Relaxed point defects in CuGeAsTe (R3m)

Each is one defect in a periodic cell, named by the atoms that it adds and removes. Nearby atoms may have rearranged, and its site needn't be the most stable one. Unless it was free, the lattice is the bulk crystal's, which may come from another functional.

One Cu vacancy (As12Cu11Ge12Te12), relaxed in r2SCAN+rVV10:
47
Lattice="-8.1853 2.3629 -6.6756 -2.0463 -8.2701 -6.6756 10.2316 -22.4475 13.3513" pbc="T T T"
Ge -8.069 -7.094 -10.043
Te -6.096 -10.697 -7.429
Te -3.985 -7.134 -7.43
Te -6.061 -3.537 -7.43
Te -8.104 -0.026 -7.428
Cu -4.016 -11.843 -6.659
Cu -6.045 -8.32 -6.662
As -1.977 -15.397 -4.315
As -4.021 -11.846 -4.315
As -1.954 -8.298 -4.337
As -4.027 -4.761 -4.317
As -6.054 -1.197 -4.337
Ge -1.965 -13.028 -3.357
Ge -4.017 -9.475 -3.357
Ge -1.97 -5.935 -3.364
Ge -4.015 -2.393 -3.364
Ge -1.972 -20.127 -3.305
Te 0.095 -9.47 -0.755
Te -2.017 -5.947 -0.753
Te 0.075 -23.658 -0.743
Te -0.131 -16.689 -0.715
Te -1.976 -13.03 -0.746
Cu 0.007 -21.264 -0.017
Cu 2.028 -17.722 -0.004
Cu 0.054 -14.303 -0.004
Cu -1.959 -10.655 0.019
Cu 0.067 -7.092 0.013
As 2.13 -24.849 2.338
As 0.071 -21.284 2.338
As 2.105 -17.755 2.35
As 0.064 -14.219 2.35
As 4.181 -21.289 2.364
As 2.112 -10.664 2.361
Ge 4.167 -26.065 3.31
Ge 2.126 -22.475 3.31
Ge 2.106 -15.398 3.321
Ge 4.157 -18.928 3.37
Ge 2.112 -8.305 3.376
Te 4.161 -11.846 5.929
Te 6.224 -22.258 5.951
Te 4.362 -19.033 5.95
Cu 6.2 -27.211 6.692
Cu 4.244 -23.598 6.663
Cu 2.211 -20.078 6.662
Cu 4.161 -16.644 6.658
As 6.214 -20.115 8.916
Ge 8.223 -21.275 9.985
